Relaxed structures: Ba3In4O9

In Ba3In4O9, every In atom was replaced by Al or Y. Each began in the structure of Ba3In4O9, and the atoms and the lattice relaxed within its symmetry.

Ba3In4O9 (R-3), relaxed in LDA (SIESTA):
{"group": "R-3", "cell": {"a": 5.851, "c": 24.304}, "sites": [["Ba", "3a", 0, 0, 0], ["Ba", "6c", 0, 0, 0.4198], ["In", "6c", 0, 0, 0.1591], ["In", "6c", 0, 0, 0.2817], ["O", "9e", 0, 0.5, 0], ["O", "18f", 0.0141, 0.4518, 0.4441]]}

Ba3Al4O9 (R-3m), unstable to distortion according to a learned potential, relaxed in PBEsol (our DFT code):
{"group": "R-3m", "cell": {"a": 5.437, "c": 21.955}, "sites": [["Al", "6c", 0, 0, 0.1589], ["Al", "6c", 0, 0, 0.2835], ["Ba", "3a", 0, 0, 0], ["Ba", "6c", 0, 0, 0.4256], ["O", "9e", 0, 0.5, 0], ["O", "18h", 0.0165, 0.5083, 0.4444]]}

Ba3Y4O9 (R-3), unstable to distortion according to a learned potential, relaxed in PBEsol (our DFT code):
{"group": "R-3", "cell": {"a": 6.049, "c": 25.294}, "sites": [["Ba", "3a", 0, 0, 0], ["Ba", "6c", 0, 0, 0.4172], ["O", "9e", 0, 0.5, 0], ["O", "18f", 0.0155, 0.4303, 0.4453], ["Y", "6c", 0, 0, 0.1566], ["Y", "6c", 0, 0, 0.2809]]}

Ba3Y4O9 (R-3), unstable to distortion according to a learned potential, relaxed in LDA (SIESTA):
{"group": "R-3", "cell": {"a": 6.005, "c": 25.109}, "sites": [["Ba", "3a", 0, 0, 0], ["Ba", "6c", 0, 0, 0.4176], ["O", "9e", 0, 0.5, 0], ["O", "18f", 0.0151, 0.4332, 0.4451], ["Y", "6c", 0, 0, 0.1567], ["Y", "6c", 0, 0, 0.281]]}

Ba3Y4O9 (R-3), held on the lattice of Ba3In4O9, relaxed in r2SCAN (our DFT code):
{"group": "R-3", "cell": {"a": 5.913, "c": 24.456}, "sites": [["Ba", "3a", 0, 0, 0], ["Ba", "6c", 0, 0, 0.4197], ["O", "9e", 0, 0.5, 0], ["O", "18f", 0.0114, 0.5827, 0.4445], ["Y", "6c", 0, 0, 0.1573], ["Y", "6c", 0, 0, 0.2814]]}

Ba3Y4O9 (R-3), held on the lattice of Ba3In4O9, relaxed in PBEsol (our DFT code):
{"group": "R-3", "cell": {"a": 5.891, "c": 24.42}, "sites": [["Ba", "3a", 0, 0, 0], ["Ba", "6c", 0, 0, 0.4192], ["O", "9e", 0, 0.5, 0], ["O", "18f", 0.0123, 0.5858, 0.4447], ["Y", "6c", 0, 0, 0.1571], ["Y", "6c", 0, 0, 0.2811]]}
